Relaxed point defects in Bi14WO24 (P1)

Each is one defect in a periodic cell, named by the atoms that it adds and removes. Nearby atoms may have rearranged, and its site needn't be the most stable one. Unless it was free, the lattice is the bulk crystal's, which may come from another functional.

Pd in place of one Bi atom (Bi27O48PdW2, charge -2, atomic moments summing to 1 μB), loosely relaxed in r2SCAN:
78
Lattice="-4.4464 4.3533 -8.6187 4.3207 -4.4281 -8.6546 -8.7793 -8.8181 -0.0147" pbc="T T T"
Bi -8.761 -8.752 -17.033
O -1.124 -1.453 -15.885
O -8.386 -7.066 -15.358
O -3.974 -2.646 -15.192
Bi -5.02 -4.435 -14.359
Bi -3.081 -0.855 -14.406
Pd -6.537 -7.856 -14.303
Bi 0.492 -2.432 -14.334
O -8.894 -4.843 -13.272
O -4.817 -9.001 -12.977
O -6.196 -3.268 -13.027
O -1.858 -1.923 -13.05
O -1.681 1.091 -12.976
O -7.8 -9.572 -12.883
O -5.981 -6.217 -12.921
O -3.344 -4.8 -12.933
Bi -5.908 -10.282 -11.658
Bi -7.414 -5.257 -11.685
Bi -2.263 -3.552 -11.614
Bi -5.746 -1.584 -11.623
Bi -0.582 -0.01 -11.564
Bi -4.106 -6.964 -11.466
Bi -3.916 2.026 -11.168
O -8.186 -7.143 -10.887
O -3.996 -2.578 -10.761
O 0.376 -2.585 -10.579
O -7.996 -2.595 -10.53
O -5.209 -8.454 -10.077
O -2.467 -8.085 -10.046
O -5.574 -5.81 -10.007
O -2.909 -5.356 -9.973
O -5.022 0.268 -9.959
O -11.572 -5.263 -9.886
O -2.43 0.921 -9.851
O -10.278 -2.092 -8.894
Bi -3.585 -9.509 -8.768
W -8.581 -2.658 -8.848
W 0.521 -2.728 -8.808
Bi -6.536 -7.335 -8.698
Bi -1.525 -6.526 -8.663
Bi -4.434 -4.443 -8.631
Bi -3.426 -0.569 -8.573
Bi -6.373 1.389 -8.56
Bi -10.177 -6.406 -8.457
O 2.246 -2.532 -8.371
O -8.446 -4.371 -8.334
O -0.06 -4.34 -8.3
O -0.469 -1.448 -8.067
O -7.559 -1.576 -7.865
O -5.183 -8.463 -7.324
O -2.488 -8.086 -7.291
O -5.614 -5.815 -7.322
O -2.92 -5.375 -7.299
O -5.014 0.23 -7.277
O -2.341 0.816 -7.167
O -11.492 -5.256 -7.091
O -3.969 -2.559 -6.57
O -8.454 -6.872 -6.483
Bi -4.037 -7.062 -5.98
Bi -5.626 -10.496 -5.846
Bi -7.481 -5.085 -5.743
Bi -2.184 -3.498 -5.727
Bi -5.69 -1.523 -5.726
Bi -0.536 0.112 -5.645
O -6.239 -6.205 -4.43
O -3.256 -4.658 -4.358
O -0.288 -4.735 -4.432
O -4.594 -0.322 -4.351
O -1.816 1.24 -4.378
O -6.175 -3.207 -4.286
O -1.786 -1.821 -4.321
O -7.799 -9.053 -4.067
Bi -4.961 -4.302 -2.977
Bi -6.63 -7.76 -2.892
Bi -2.993 -0.814 -2.911
O -8.285 -6.723 -2.093
O -4.016 -2.544 -2.101
O -1.068 -1.395 -1.319

Pd in place of one Bi atom (Bi27O48PdW2, atomic moments summing to 1 μB), loosely relaxed in r2SCAN:
78
Lattice="-4.4464 4.3533 -8.6187 4.3207 -4.4281 -8.6546 -8.7793 -8.8181 -0.0147" pbc="T T T"
Bi -0.188 -0.041 -17.174
O -1.29 -1.514 -15.935
O -8.51 -7.136 -15.202
O -4.155 -2.51 -15.183
Bi -3.129 -0.817 -14.378
Bi -6.652 -7.923 -14.332
Bi -5.035 -4.349 -14.327
O -8.702 -4.725 -13.135
O -1.873 -1.964 -13.128
O -6.186 -6.225 -12.997
O -6.215 -3.27 -12.972
O -7.67 -9.092 -12.914
O -3.392 -4.721 -12.85
O -4.717 -0.391 -12.909
O -1.773 1.33 -12.723
Pd -7.266 -5.187 -11.731
Bi -5.785 -10.35 -11.64
Bi -2.259 -3.468 -11.589
Bi -5.769 -1.589 -11.544
Bi -0.512 0.211 -11.463
Bi -3.985 -6.812 -11.407
Bi -3.901 1.935 -11.275
O -3.925 -2.422 -10.731
O -8.241 -6.941 -10.643
O 0.58 -2.39 -10.572
O -8.181 -3.8 -10.519
O -5.806 -5.655 -10.255
O -5.081 -8.383 -10.02
O -2.449 -7.979 -10.022
O -3.016 -5.358 -9.993
O -5.065 0.272 -9.969
O -11.719 -5.326 -9.909
O -2.417 0.842 -9.888
O -9.374 -1.569 -9.067
Bi -6.585 -7.274 -8.892
W -8.277 -2.962 -8.937
W 0.418 -2.651 -8.809
Bi -3.533 -9.371 -8.71
Bi -6.483 1.375 -8.685
Bi -1.504 -6.406 -8.579
Bi -4.468 -4.341 -8.596
Bi -3.463 -0.621 -8.608
Bi -10.268 -6.412 -8.475
O 0.126 -4.395 -8.525
O -6.654 -2.44 -8.425
O -0.942 -1.66 -8.196
O 1.961 -2.199 -8.034
O -8.934 -4.114 -7.744
O -5.604 -5.825 -7.508
O -5.055 -8.506 -7.263
O -2.877 -5.236 -7.298
O -2.394 -8.031 -7.249
O -11.739 -5.34 -7.214
O -5.066 0.296 -7.244
O -2.42 0.799 -7.174
O -8.487 -6.895 -6.564
O -4.044 -2.631 -6.544
Bi -4.017 -7.115 -5.866
Bi -4.067 1.79 -5.856
Bi -7.403 -5.22 -5.78
Bi -5.609 -10.31 -5.692
Bi -2.218 -3.505 -5.705
Bi -5.742 -1.586 -5.725
Bi -0.553 0.092 -5.645
O -6.152 -6.437 -4.552
O -4.608 -0.311 -4.462
O -9.057 -4.735 -4.4
O -3.224 -4.648 -4.274
O -1.784 -1.764 -4.336
O -1.769 1.184 -4.301
O -6.164 -3.089 -4.166
O -7.745 -9.111 -4.127
Bi -3.001 -0.747 -2.951
Bi -6.602 -7.83 -2.908
Bi -4.933 -4.237 -2.885
O -8.258 -6.757 -2.091
O -3.907 -2.551 -2.058
O -1.166 -1.399 -1.347

Pd in place of one Bi atom (Bi27O48PdW2, charge +2, atomic moments summing to 0.9 μB), loosely relaxed in r2SCAN:
78
Lattice="-4.4464 4.3533 -8.6187 4.3207 -4.4281 -8.6546 -8.7793 -8.8181 -0.0147" pbc="T T T"
O -1.317 -1.514 -15.924
O -8.495 -7.052 -15.282
O -4.272 -2.489 -15.027
Bi -6.68 -7.927 -14.403
Bi -5.029 -4.389 -14.271
Bi -3.136 -0.796 -14.318
O -7.735 -9.145 -13.051
O -8.717 -4.685 -13.075
O -1.819 -1.896 -13.058
O -6.246 -6.248 -13.031
O -1.802 1.23 -12.936
O -3.353 -4.721 -12.848
O -4.671 -0.397 -12.774
O -6.24 -3.532 -12.738
Pd -7.241 -5.142 -11.783
Bi -5.713 -10.39 -11.693
Bi -2.23 -3.46 -11.576
Bi -0.448 0.304 -11.605
Bi -3.851 -6.858 -11.415
Bi -5.757 -1.615 -11.446
Bi -4.029 1.801 -11.272
O -8.176 -6.719 -10.939
O -3.904 -2.461 -10.661
O -8.186 -3.786 -10.527
O -5.823 -5.578 -10.312
O 0.768 -2.046 -10.258
O -2.407 -8.006 -10.026
O -2.968 -5.375 -9.978
O -11.772 -5.324 -9.976
O -5.141 0.229 -9.988
O -5.043 -8.315 -9.948
O -2.472 0.813 -9.937
Bi -6.604 -7.189 -9.009
O -9.279 -1.518 -9.045
W -8.252 -2.963 -8.931
Bi -3.532 -9.362 -8.671
Bi -1.473 -6.425 -8.552
Bi 4.222 -4.418 -8.641
Bi -4.414 -4.313 -8.613
O 0.115 -4.349 -8.624
W 0.346 -2.578 -8.605
Bi -3.451 -0.646 -8.591
Bi -6.528 1.342 -8.637
Bi -10.318 -6.383 -8.534
O -6.611 -2.527 -8.396
O -1.169 -1.755 -8.126
O -8.978 -4.099 -7.755
O -5.485 -5.936 -7.592
O 1.648 -2.174 -7.429
O -2.479 -8.017 -7.263
O -11.759 -5.314 -7.282
O -2.853 -5.237 -7.28
O -5.168 -8.598 -7.163
O -5.068 0.304 -7.248
O -2.398 0.822 -7.208
O -8.525 -6.862 -6.62
O -4.018 -2.666 -6.512
Bi -4.101 -6.985 -5.943
Bi -4.095 1.82 -5.87
Bi -7.435 -5.203 -5.813
Bi -5.59 -10.263 -5.672
Bi -2.197 -3.523 -5.658
Bi -5.722 -1.598 -5.723
Bi -0.561 0.118 -5.742
O -6.136 -6.393 -4.59
O -7.441 -9.159 -4.481
O -4.594 -0.305 -4.46
O -9.026 -4.691 -4.436
O -3.206 -4.726 -4.27
O -1.775 -1.785 -4.283
O -1.708 1.162 -4.306
O -6.168 -3.079 -4.128
Bi -6.535 -7.892 -3.001
Bi -4.912 -4.261 -2.869
Bi -3.014 -0.752 -2.937
O -8.26 -6.891 -2.204
O -3.894 -2.559 -2.061
O -1.175 -1.484 -1.325

Ca in place of one Bi atom (Bi27CaO48W2, charge -1), loosely relaxed in r2SCAN:
78
Lattice="-4.4464 4.3533 -8.6187 4.3207 -4.4281 -8.6546 -8.7793 -8.8181 -0.0147" pbc="T T T"
O -1.219 -1.43 -15.942
O -8.375 -6.969 -15.212
O -4.15 -2.452 -15.146
Bi -6.615 -7.905 -14.377
Bi -3.083 -0.731 -14.351
Bi -5.051 -4.266 -14.34
O -1.843 -1.873 -13.088
O -7.712 -9.112 -13.049
O -6.257 -6.246 -12.968
O -6.287 -3.18 -13.006
O -3.323 -4.691 -12.906
O -1.879 1.164 -12.889
O -4.634 -0.3 -12.819
Bi -5.695 -10.368 -11.631
Bi -7.448 -5.199 -11.573
Bi -2.274 -3.475 -11.57
Bi -5.802 -1.576 -11.571
Bi -0.589 0.075 -11.61
Bi -3.99 1.763 -11.355
Bi -3.938 -6.953 -11.292
O -8.487 -6.942 -10.797
O -4.041 -2.559 -10.76
O -8.4 -2.434 -10.597
O 0.77 -2.122 -10.319
O -5.012 -8.521 -9.981
O -2.397 -7.996 -9.993
O -5.533 -5.877 -9.985
O -11.643 -5.412 -9.986
O -2.877 -5.329 -10.015
O -5.158 0.347 -9.981
O -2.478 0.687 -9.997
W -8.28 -2.734 -8.837
Bi -10.249 -6.541 -8.661
O 0.359 -4.479 -8.689
Bi -13.164 -4.448 -8.666
W 0.163 -2.698 -8.742
Bi -6.509 1.494 -8.653
Bi -3.432 -9.398 -8.557
Bi -6.403 -7.421 -8.587
Bi -1.469 -6.419 -8.553
Bi -4.437 -4.435 -8.615
O -1.557 -2.221 -8.572
Bi -3.605 -0.689 -8.599
O -8.68 -4.45 -8.516
O -6.594 -2.391 -8.357
O -9.429 -1.668 -7.987
O 1.107 -1.951 -7.425
O -5.061 -8.575 -7.295
O -5.559 -5.849 -7.317
O -11.638 -5.381 -7.313
O -2.823 -5.227 -7.293
O -2.474 0.714 -7.265
O -2.371 -7.997 -7.246
O -5.15 0.352 -7.231
O -8.327 -6.945 -6.532
O -4.001 -2.498 -6.505
Bi -4 1.843 -5.93
Ca -3.951 -6.898 -5.787
Bi -7.339 -5.179 -5.776
Bi -5.672 -10.295 -5.716
Bi -2.243 -3.463 -5.748
Bi -5.773 -1.521 -5.687
Bi -0.52 0.098 -5.694
O -4.587 -9.002 -4.382
O -6.083 -6.24 -4.435
O -3.28 -4.737 -4.422
O -4.604 -0.292 -4.415
O -1.722 1.216 -4.375
O -7.626 -9.101 -4.328
O -8.943 -4.695 -4.319
O -1.745 -1.797 -4.281
O -6.129 -3.147 -4.233
Bi -6.525 -7.871 -3.005
Bi -2.978 -0.718 -2.951
Bi -4.884 -4.256 -2.942
O -8.298 -6.972 -2.116
O -3.821 -2.543 -2.135
O -1.111 -1.355 -1.355

Ca in place of one Bi atom (Bi27CaO48W2, charge +1), loosely relaxed in r2SCAN:
78
Lattice="-4.4464 4.3533 -8.6187 4.3207 -4.4281 -8.6546 -8.7793 -8.8181 -0.0147" pbc="T T T"
O -1.3 -1.446 -15.952
O -8.519 -6.973 -15.177
O -4.159 -2.49 -15.175
Bi -6.611 -7.92 -14.37
Bi -3.123 -0.777 -14.376
Bi -5.053 -4.298 -14.313
O -7.727 -9.13 -13.067
O -1.86 -1.881 -13.086
O -6.247 -6.252 -12.998
O -6.273 -3.207 -12.982
O -1.821 1.292 -13.031
O -3.376 -4.704 -12.865
O -4.635 -0.327 -12.767
Bi -5.707 -10.395 -11.726
Bi -0.573 0.143 -11.655
Bi -2.287 -3.468 -11.584
Bi -7.355 -5.193 -11.544
Bi -5.801 -1.596 -11.52
Bi -3.899 -6.956 -11.282
Bi -4.075 1.725 -11.339
O -8.438 -6.942 -10.803
O -4.01 -2.541 -10.695
O -8.601 -2.544 -10.594
O 0.903 -1.862 -10.065
O -2.353 -8.041 -9.994
O -5.613 -5.9 -10.039
O -11.691 -5.376 -10.029
O -2.94 -5.381 -9.981
O -5.137 0.285 -9.99
O -2.48 0.725 -10.016
O -4.951 -8.499 -9.866
W -8.375 -2.707 -8.825
Bi -10.27 -6.464 -8.691
O 0.249 -4.303 -8.658
Bi -6.474 -7.483 -8.639
Bi -4.486 -4.473 -8.603
Bi -3.529 -0.685 -8.606
Bi -6.521 1.404 -8.628
Bi -3.403 -9.434 -8.547
Bi -1.481 -6.42 -8.539
W 0.398 -2.538 -8.497
O -8.659 -4.416 -8.357
O -6.697 -2.242 -8.44
O -1.189 -1.827 -8.102
O -9.545 -1.653 -7.981
O -5.515 -6.01 -7.369
O -11.713 -5.379 -7.35
O -2.496 -7.966 -7.261
O -2.827 -5.179 -7.296
O -5.064 0.347 -7.277
O -5.226 -8.809 -7.206
O 1.58 -2.161 -7.166
O -2.398 0.747 -7.247
O -8.38 -6.943 -6.604
O -4.01 -2.539 -6.521
Bi -4.021 1.873 -5.931
Bi -7.35 -5.217 -5.833
Bi -0.64 0.125 -5.812
Bi -5.628 -10.236 -5.678
Ca -3.929 -6.841 -5.715
Bi -2.241 -3.479 -5.729
Bi -5.752 -1.548 -5.693
O -7.3 -9.224 -4.733
O -6.081 -6.242 -4.465
O -9.067 -4.678 -4.499
O -1.797 1.258 -4.454
O -4.522 -8.997 -4.422
O -3.272 -4.762 -4.412
O -4.622 -0.284 -4.416
O -1.762 -1.759 -4.28
O -6.149 -3.128 -4.215
Bi -6.483 -7.929 -3.122
Bi -4.893 -4.253 -2.939
Bi -3.018 -0.724 -2.945
O -8.345 -7.118 -2.387
O -3.848 -2.526 -2.124
O -1.137 -1.442 -1.347
Bi -0.008 -0.012 -0.078

Ca in place of one Bi atom (Bi27CaO48W2, atomic moments summing to 0.9 μB), loosely relaxed in r2SCAN:
78
Lattice="-4.4464 4.3533 -8.6187 4.3207 -4.4281 -8.6546 -8.7793 -8.8181 -0.0147" pbc="T T T"
O -1.247 -1.439 -15.946
O -8.442 -6.981 -15.208
O -4.16 -2.473 -15.16
Bi -6.618 -7.915 -14.373
Bi -3.107 -0.754 -14.366
Bi -5.054 -4.287 -14.323
O -1.862 -1.881 -13.088
O -7.712 -9.114 -13.042
O -6.261 -6.242 -12.988
O -6.284 -3.192 -12.993
O -3.359 -4.698 -12.864
O -1.862 1.208 -12.946
O -4.645 -0.312 -12.809
Bi -5.691 -10.373 -11.674
Bi -2.279 -3.46 -11.566
Bi -5.81 -1.583 -11.555
Bi -0.581 0.09 -11.624
Bi -7.405 -5.202 -11.549
Bi -3.916 -6.934 -11.283
Bi -4.042 1.746 -11.341
O -8.475 -6.947 -10.798
O -4.025 -2.537 -10.73
O -8.469 -2.453 -10.59
O 0.865 -2.019 -10.207
O -2.375 -8.008 -9.984
O -5.578 -5.883 -10.015
O -11.666 -5.398 -10.012
O -2.909 -5.349 -9.993
O -5.162 0.328 -9.99
O -2.49 0.695 -10.016
O -4.981 -8.512 -9.925
W -8.31 -2.735 -8.829
Bi -10.262 -6.514 -8.678
Bi -3.424 -9.415 -8.558
Bi -6.437 -7.455 -8.607
Bi -4.462 -4.453 -8.603
O 0.399 -4.408 -8.629
W 0.257 -2.627 -8.642
Bi -3.579 -0.695 -8.613
Bi -6.522 1.469 -8.645
Bi -1.478 -6.418 -8.537
O -8.674 -4.455 -8.485
O -1.452 -2.125 -8.483
O -6.621 -2.366 -8.377
O -9.462 -1.684 -7.96
O -2.432 -7.981 -7.252
O -5.529 -5.935 -7.344
O -11.664 -5.38 -7.333
O -2.824 -5.206 -7.286
O 1.212 -1.934 -7.282
O -5.128 0.351 -7.254
O -2.446 0.714 -7.261
O -5.146 -8.69 -7.245
O -8.348 -6.945 -6.574
O -4.014 -2.528 -6.512
Bi -4.014 1.828 -5.943
Ca -3.94 -6.87 -5.76
Bi -7.343 -5.192 -5.808
Bi -0.549 0.096 -5.755
Bi -5.655 -10.255 -5.676
Bi -2.24 -3.467 -5.74
Bi -5.765 -1.535 -5.696
O -7.461 -9.13 -4.522
O -4.567 -8.992 -4.379
O -6.084 -6.235 -4.45
O -9.005 -4.682 -4.422
O -3.273 -4.743 -4.413
O -4.593 -0.284 -4.441
O -1.702 1.211 -4.384
O -1.747 -1.783 -4.273
O -6.139 -3.13 -4.223
Bi -6.493 -7.883 -3.046
Bi -2.991 -0.709 -2.95
Bi -4.888 -4.247 -2.939
O -8.291 -6.996 -2.215
O -3.832 -2.528 -2.134
O -1.125 -1.386 -1.356
Bi -8.744 -8.816 -0.061

Ca in place of one Bi atom (Bi27CaO48W2, charge +3), loosely relaxed in r2SCAN:
78
Lattice="-4.4464 4.3533 -8.6187 4.3207 -4.4281 -8.6546 -8.7793 -8.8181 -0.0147" pbc="T T T"
O -1.26 -1.503 -15.946
O -8.444 -6.866 -15.164
O -4.074 -2.52 -15.194
Bi -6.695 -8.061 -14.362
Bi -4.956 -4.227 -14.366
Bi -3.08 -0.73 -14.385
O -7.901 -9.396 -13.273
O -1.788 1.256 -13.096
O -1.812 -1.738 -12.981
O -3.359 -4.635 -12.92
O -6.171 -3.282 -12.947
O -4.611 -0.338 -12.821
O -6.7 -7.014 -12.35
Bi -0.587 -0.001 -11.78
Bi -5.73 -10.445 -11.694
Ca -7.252 -4.914 -11.614
Bi -2.259 -3.475 -11.58
Bi -5.728 -1.569 -11.525
O -7.757 -7.219 -11.358
Bi -3.926 -6.944 -11.285
Bi -4.011 1.758 -11.298
O -4.005 -2.554 -10.665
O -8.281 -3.15 -10.508
O 0.828 -2.003 -10.147
O -2.395 -7.997 -10.032
O -5.653 -5.724 -10.003
O -11.713 -5.377 -9.977
O -2.912 -5.322 -10.014
O -5.074 0.255 -10.008
O -2.412 0.779 -10.018
O -4.958 -8.42 -9.878
W -8.428 -2.693 -8.778
Bi -6.451 -7.387 -8.724
Bi -4.466 -4.4 -8.658
Bi -3.408 -9.425 -8.572
Bi -10.269 -6.407 -8.591
Bi -1.457 -6.398 -8.63
O -9.618 -1.378 -8.59
Bi -3.457 -0.67 -8.62
Bi -6.474 1.339 -8.609
O 0.136 -4.291 -8.523
W 0.422 -2.534 -8.492
O -6.826 -2.175 -8.214
O -1.071 -1.696 -8.007
O -8.962 -4.131 -7.85
O -5.471 -5.971 -7.364
O -2.481 -7.958 -7.271
O -11.665 -5.325 -7.291
O -2.86 -5.258 -7.304
O 1.729 -2.172 -7.276
O -5.042 0.257 -7.298
O -2.361 0.825 -7.28
O -5.212 -8.694 -7.177
O -8.457 -6.893 -6.637
O -3.969 -2.486 -6.533
Bi -4.005 1.836 -5.898
Bi -3.968 -6.781 -5.846
Bi -7.431 -5.168 -5.819
Bi -0.621 0.14 -5.799
Bi -5.605 -10.197 -5.675
Bi -2.225 -3.435 -5.72
Bi -5.73 -1.556 -5.695
O -7.323 -9.235 -4.71
O -6.146 -6.265 -4.493
O -9.116 -4.723 -4.494
O -3.344 -4.739 -4.476
O -4.598 -8.971 -4.362
O -4.669 -0.264 -4.358
O -1.826 1.23 -4.426
O -1.811 -1.773 -4.293
O -6.206 -3.154 -4.176
Bi -6.482 -7.933 -3.133
Bi -4.931 -4.262 -2.918
Bi -3.036 -0.74 -2.933
O -8.395 -7.165 -2.347
O -3.938 -2.526 -2.114
O -1.133 -1.472 -1.344
Bi -0.045 -0.014 -0.1

Ca in place of one Bi atom (Bi27CaO48W2, charge +2, atomic moments summing to 0.9 μB), loosely relaxed in r2SCAN:
78
Lattice="-4.4464 4.3533 -8.6187 4.3207 -4.4281 -8.6546 -8.7793 -8.8181 -0.0147" pbc="T T T"
O -1.201 -1.537 -15.934
O -4.047 -2.521 -15.186
O -8.303 -6.829 -15.129
Bi -6.734 -8.129 -14.46
Bi -4.974 -4.239 -14.41
Bi -3.083 -0.712 -14.413
O -7.933 -9.378 -13.261
O -3.342 -4.7 -12.994
O -1.849 -1.757 -12.975
O -4.7 -9.168 -12.867
O -6.125 -3.294 -12.92
O -4.623 -0.343 -12.896
O -1.856 1.165 -12.931
O -6.788 -6.982 -12.253
Bi -0.732 -0.205 -11.764
Ca -7.29 -4.787 -11.632
Bi -2.275 -3.585 -11.578
Bi -5.759 -10.433 -11.528
Bi -5.704 -1.539 -11.544
O -7.767 -7.137 -11.321
Bi -3.891 -7.029 -11.321
Bi -3.896 1.833 -11.301
O -3.984 -2.542 -10.695
O 0.267 -2.448 -10.648
O -8.195 -3.057 -10.485
O -5.023 -8.455 -9.956
O -2.424 -8.002 -10.005
O -5.66 -5.717 -9.987
O -2.917 -5.337 -10.035
O -5 0.282 -9.961
O -2.339 0.755 -10.019
O -11.705 -5.42 -9.91
W 0.423 -2.641 -8.869
W -8.42 -2.635 -8.756
Bi -6.419 -7.353 -8.673
Bi -4.479 -4.378 -8.665
Bi -3.443 -9.425 -8.564
Bi -1.459 -6.398 -8.62
O -9.633 -1.337 -8.603
Bi -3.421 -0.645 -8.608
Bi -6.43 1.343 -8.612
Bi -10.226 -6.433 -8.528
O 0.078 -4.344 -8.428
O 2.104 -2.245 -8.427
O -6.848 -2.085 -8.14
O -0.749 -1.561 -8.063
O -8.976 -4.083 -7.855
O -5.068 -8.429 -7.27
O -5.586 -5.823 -7.303
O -2.92 -5.3 -7.343
O -5.047 0.213 -7.255
O -2.42 0.877 -7.283
O -2.407 -7.977 -7.228
O -11.598 -5.271 -7.248
O -8.493 -6.847 -6.564
O -3.961 -2.513 -6.556
Bi -4.056 -6.872 -5.901
Bi -3.994 1.787 -5.84
Bi -5.686 -10.285 -5.702
Bi -7.461 -5.145 -5.722
Bi -2.208 -3.443 -5.745
Bi -5.723 -1.567 -5.719
Bi -0.543 0.121 -5.655
O -6.169 -6.3 -4.484
O -4.694 -8.999 -4.356
O -3.293 -4.667 -4.415
O -4.633 -0.271 -4.399
O -7.654 -9.137 -4.272
O -1.788 -1.78 -4.342
O -1.785 1.215 -4.331
O -6.2 -3.148 -4.11
Bi -6.519 -7.883 -3.017
Bi -4.881 -4.267 -2.904
Bi -2.999 -0.755 -2.95
O -8.38 -7.034 -2.074
O -3.928 -2.533 -2.091
O -1.149 -1.42 -1.356
Bi -0.068 0.024 -0.097

V in place of one Bi atom (Bi27O48VW2, charge +2), loosely relaxed in r2SCAN:
78
Lattice="-4.4464 4.3533 -8.6187 4.3207 -4.4281 -8.6546 -8.7793 -8.8181 -0.0147" pbc="T T T"
O -1.038 -1.54 -15.944
O -4.084 -2.447 -15.254
O -8.679 -7.117 -15.032
Bi -4.901 -4.278 -14.488
V -7.314 -8.001 -14.434
Bi 0.117 -2.717 -14.334
Bi -3.073 -0.746 -14.339
O -6.251 -6.815 -13.798
O -7.837 -8.982 -13.133
O -3.291 -4.787 -13.068
O -1.862 -1.992 -13.126
O -6.061 -3.332 -13.008
O -9.241 -4.82 -12.893
O -4.575 -0.384 -12.822
O -1.948 1.242 -12.787
Bi -7.33 -5.403 -11.842
Bi -2.279 -3.615 -11.63
Bi -5.702 -1.691 -11.591
Bi -5.741 -10.429 -11.457
Bi -3.789 -7.214 -11.44
Bi -0.688 0.201 -11.427
Bi -3.912 1.846 -11.23
O -8.385 -6.919 -10.678
O -8.008 -3.421 -10.738
O -4.005 -2.644 -10.699
O 0.244 -2.484 -10.679
O -2.374 -8.138 -10.047
O -5.842 -5.727 -9.97
O -2.994 -5.433 -10.013
O -2.306 0.815 -9.961
O -4.999 -8.432 -9.868
O -11.747 -5.411 -9.793
O -4.947 0.406 -9.825
W -8.239 -2.877 -9.017
W 0.406 -2.583 -8.904
O -9.671 -1.831 -8.909
Bi -4.54 -13.093 -8.764
Bi -4.511 -4.424 -8.75
Bi -3.473 -9.412 -8.557
Bi -6.486 -7.374 -8.647
Bi -1.477 -6.364 -8.618
Bi -6.433 1.437 -8.584
O 2.131 -2.285 -8.534
O -6.78 -1.995 -8.513
Bi -3.407 -0.543 -8.494
Bi -10.182 -6.26 -8.408
O -0.064 -4.223 -8.354
O -0.66 -1.346 -8.171
O -8.447 -4.341 -8.029
O -2.406 -7.964 -7.306
O -5.54 -5.876 -7.3
O -2.905 -5.282 -7.311
O -5.077 -8.533 -7.155
O -2.529 1.048 -7.21
O -11.242 -4.652 -7.136
O -5.12 0.23 -7.098
O -3.892 -2.427 -6.574
O -8.517 -6.838 -6.463
Bi -4.022 -6.847 -5.942
Bi -2.193 -3.442 -5.76
Bi -5.746 -1.615 -5.764
Bi -5.974 -10.232 -5.659
Bi -7.425 -5.168 -5.674
Bi -0.627 0.161 -5.612
O -6.093 -6.357 -4.482
O -3.31 -4.67 -4.477
O -4.672 -0.294 -4.455
O -7.651 -9.077 -4.285
O -1.785 -1.789 -4.303
O -1.778 1.211 -4.204
O -6.129 -3.146 -4.052
O -8.675 -4.835 -3.903
Bi -6.504 -7.864 -2.966
Bi -4.81 -4.324 -2.87
Bi -2.997 -0.782 -2.906
O -8.435 -7.128 -1.981
O -3.839 -2.608 -2.043
O -1.247 -1.254 -1.34

V in place of one Bi atom (Bi27O48VW2), loosely relaxed in r2SCAN:
78
Lattice="-4.4464 4.3533 -8.6187 4.3207 -4.4281 -8.6546 -8.7793 -8.8181 -0.0147" pbc="T T T"
O -1.098 -1.459 -15.979
O -8.451 -6.94 -15.227
O -3.973 -2.447 -15.174
Bi -6.663 -7.877 -14.41
Bi -3.096 -0.664 -14.342
Bi -5.021 -4.077 -14.175
O -7.724 -9.1 -13.079
O -9.065 -4.901 -13.055
O -3.214 -4.698 -13.073
O -1.776 -1.657 -12.977
O -1.873 1.23 -12.964
O -4.744 -9.105 -12.942
O -6.484 -6.046 -12.835
O -4.605 -0.396 -12.826
V -7.809 -5.415 -11.902
Bi -5.75 -1.97 -11.806
Bi -2.107 -3.572 -11.675
Bi -0.671 0.034 -11.69
Bi -5.787 -10.382 -11.612
Bi -3.911 -6.99 -11.376
Bi -4 1.764 -11.315
O -7.489 -4.008 -11.028
O -8.463 -6.694 -10.937
O -4.019 -2.813 -10.829
O 0.349 -2.337 -10.664
O -2.728 -5.333 -10.163
O -2.439 -8.038 -10.074
O -2.416 0.671 -10.116
O -5.087 -8.513 -10.031
O -5.368 -5.865 -9.963
O -11.69 -5.457 -9.962
O -5.066 0.414 -9.892
O -9.273 -2.145 -9.742
Bi -4.404 -4.269 -8.876
O -6.306 -2.61 -8.934
W 0.537 -2.622 -8.907
Bi -3.548 -9.387 -8.653
Bi -6.462 -7.242 -8.697
Bi -1.426 -6.433 -8.698
W -8.069 -3.025 -8.738
Bi -10.202 -6.477 -8.648
Bi -3.583 -0.61 -8.611
Bi -6.476 1.479 -8.598
O -8.394 -4.798 -8.526
O -0.088 -4.246 -8.497
O 2.279 -2.506 -8.5
O -0.389 -1.377 -8.038
O -2.84 -5.306 -7.381
O -5.126 -8.425 -7.341
O -2.469 -7.955 -7.345
O -5.578 -5.73 -7.299
O -2.51 0.828 -7.324
O -11.473 -5.247 -7.226
O -5.119 0.292 -7.226
O -8.384 -2.454 -7.086
O -8.396 -6.935 -6.569
O -3.909 -2.402 -6.613
Bi -4.021 -6.712 -6.085
Bi -3.906 1.91 -5.929
Bi -5.8 -10.366 -5.85
Bi -7.464 -5.136 -5.765
Bi -2.22 -3.415 -5.817
Bi -5.804 -1.562 -5.788
Bi -0.527 0.129 -5.689
O -3.391 -4.711 -4.637
O -7.603 -9.093 -4.371
O -6.169 -6.219 -4.436
O -4.702 -0.33 -4.417
O -1.798 1.263 -4.413
O -1.808 -1.858 -4.301
O -6.189 -3.165 -4.244
Bi -6.549 -7.841 -2.997
Bi -4.885 -4.297 -3.005
Bi -3.02 -0.776 -2.975
O -8.333 -6.968 -2.163
O -3.924 -2.542 -2.127
O -1.204 -1.286 -1.373
Bi -8.754 -8.747 -0.09
